Relaxed structures: R-3m NaLuS2(10-11) on R-3m NaHF2(01-12)

4 cells of NaLuS2(10-11) on 6 of NaHF2(01-12), with [01-1-1] along [2-1-10]; the film is strained by +2.1% and −4.4% in the plane and +0.6% along its normal. The learned potential PET-MAD placed the film on the substrate, for up to three pairs of terminations. DFT then relaxed up to 6 Å on each side of the interface, with the rest of the substrate held and the rest of the film rigid, and the same atoms of each slab alone.

The strained slab of R-3m NaLuS2(10-11) alone (24 Lu, 24 Na and 48 S atoms), relaxed in r2SCAN+rVV10:
96
Lattice="-6.7182 0 0 -3.3591 -14.9027 0 0 0 33.6" pbc="T T F"
Na -4.725 -8.511 7.01
Na -6.405 -1.058 7.011
S -2.513 -9.883 7.537
S -4.194 -2.432 7.539
S -8.502 -13.669 7.623
S -3.463 -6.218 7.623
Lu -7.573 -11.504 8.618
Lu -2.535 -4.053 8.618
Lu -8.389 -7.723 8.667
Lu -3.35 -0.272 8.667
S -5.447 -12.906 9.343
S -6.244 -9.18 9.3
S -7.127 -5.455 9.343
S -1.206 -1.729 9.3
Na -3.988 -10.507 9.995
Na -5.668 -3.057 9.995
Na -9.872 -14.141 10.091
Na -4.834 -6.69 10.091
S -8.448 -11.685 11.03
S -2.569 -7.983 11.049
S -3.41 -4.234 11.03
S -4.248 -0.532 11.049
Lu -6.382 -13.157 11.828
Lu -7.211 -9.434 11.832
Lu -1.343 -5.706 11.828
Lu -2.173 -1.983 11.832
S -4.374 -14.636 12.686
S -5.214 -10.911 12.686
S -6.054 -7.185 12.686
S -6.894 -3.459 12.686
Na -2.972 -12.184 13.482
Na -3.812 -8.458 13.482
Na -4.652 -4.732 13.482
Na -5.491 -1.007 13.482
S -7.444 -13.456 14.277
S -8.284 -9.73 14.277
S -2.405 -6.005 14.277
S -3.245 -2.279 14.277
Lu -5.431 -14.897 15.142
Lu -6.271 -11.172 15.142
Lu -7.111 -7.446 15.142
Lu -1.232 -3.72 15.142
S -4.26 -12.615 16.005
S -5.1 -8.889 16.005
S -5.939 -5.164 16.005
S -6.779 -1.438 16.005
Na -8.736 -13.889 16.801
Na -2.857 -10.163 16.801
Na -3.697 -6.437 16.801
Na -4.537 -2.711 16.801
S -7.329 -11.435 17.596
S -8.169 -7.709 17.596
S -2.29 -3.983 17.596
S -3.13 -0.258 17.596
Lu -5.317 -12.876 18.461
Lu -6.156 -9.151 18.461
Lu -6.996 -5.425 18.461
Lu -1.118 -1.699 18.461
S -3.305 -14.32 19.324
S -4.145 -10.594 19.324
S -4.985 -6.869 19.324
S -5.825 -3.143 19.324
Na -8.621 -11.867 20.12
Na -2.743 -8.142 20.12
Na -3.583 -4.416 20.12
Na -4.422 -0.691 20.12
S -6.375 -13.14 20.915
S -7.215 -9.414 20.915
S -1.336 -5.688 20.915
S -2.176 -1.963 20.915
Lu -4.373 -14.616 21.774
Lu -5.203 -10.893 21.78
Lu -6.053 -7.165 21.774
Lu -6.883 -3.442 21.78
S -3.128 -12.361 22.579
S -3.964 -8.61 22.558
S -4.807 -4.909 22.579
S -5.644 -1.159 22.558
Na -8.426 -9.917 23.507
Na -3.387 -2.466 23.507
Na -7.595 -13.55 23.599
Na -2.556 -6.099 23.599
S -5.339 -14.871 24.305
S -6.139 -11.148 24.266
S -7.018 -7.42 24.305
S -1.1 -3.696 24.266
Lu -4.869 -8.876 24.942
Lu -6.548 -1.425 24.942
Lu -4.004 -12.548 25
Lu -5.684 -5.097 25
S -3.074 -10.382 25.985
S -4.754 -2.93 25.985
S -9.062 -14.166 26.078
S -4.023 -6.714 26.078
Na -8.526 -8.087 26.538
Na -3.487 -0.636 26.538
